Relaxed point defects in Cu2HgSiS4 (Pmn21)

Each is one defect in a periodic cell, named by the atoms that it adds and removes. Nearby atoms may have rearranged, and its site needn't be the most stable one. Unless it was free, the lattice is the bulk crystal's, which may come from another functional.

One Cu vacancy (Cu15Hg8S32Si8), relaxed in r2SCAN:
63
Lattice="7.6095 6.4474 -6.2665 7.6095 -6.4474 -6.2665 -7.6095 -6.4474 -6.2665" pbc="T T T"
Hg 7.684 -4.224 -15.82
Cu 5.688 -7.556 -15.667
Si 3.824 -4.394 -15.633
S 3.804 -8.755 -15.102
S 5.534 -5.401 -14.828
Hg 3.726 -8.841 -12.552
Hg 3.692 -2.159 -12.552
Hg 11.415 -2.215 -12.583
Si -0.041 -8.503 -12.498
Cu 1.901 -5.329 -12.532
Cu 5.715 -5.339 -12.54
Si 0.014 -2.051 -12.48
Si 7.594 -2.073 -12.503
S 0.026 -10.571 -12.041
S -0.008 -4.153 -11.981
S 7.598 -4.151 -11.942
S 1.672 -7.471 -11.693
S 5.868 -7.499 -11.705
S 1.65 -0.984 -11.675
S 5.895 -1.037 -11.703
S 9.289 -1.034 -11.681
S 13.517 -1.018 -11.687
S 3.811 -4.559 -11.522
Cu -1.907 -7.565 -9.389
Cu 1.9 -7.574 -9.412
Cu 5.711 -7.56 -9.414
Si -3.818 -4.404 -9.386
Si 3.816 -4.394 -9.383
Hg 0.004 -4.213 -9.441
Hg 7.731 -4.24 -9.366
Cu 1.895 -1.115 -9.412
Cu 5.682 -1.119 -9.421
Cu 9.513 -1.128 -9.393
Si 3.827 2.051 -9.387
Hg 7.615 2.245 -9.436
S 3.81 -8.747 -8.852
S -3.803 -8.754 -8.841
S 3.793 -2.305 -8.841
S -2.101 -5.411 -8.553
S 2.118 -5.425 -8.556
S 5.517 -5.409 -8.567
S 9.732 1.025 -8.551
S 2.128 1.031 -8.53
S 5.515 1.023 -8.544
S -0.002 -8.341 -8.375
S -0.008 -1.865 -8.372
S 7.582 -1.849 -8.377
Cu -1.931 -5.312 -6.254
Cu 1.891 -5.336 -6.272
Cu 5.734 -5.299 -6.275
Hg 3.79 -2.237 -6.294
Cu 1.879 1.124 -6.262
Cu 5.708 1.129 -6.272
Si -0.025 -2.053 -6.233
S -0.008 -4.148 -5.714
S 1.674 -1.026 -5.41
S 5.882 -1.004 -5.411
S 3.801 1.884 -5.263
S -3.863 -4.664 -5.213
S 3.805 -4.592 -5.242
Cu 1.917 -1.08 -3.122
S 2.169 1.024 -2.233
S 0.006 -1.866 -2.1
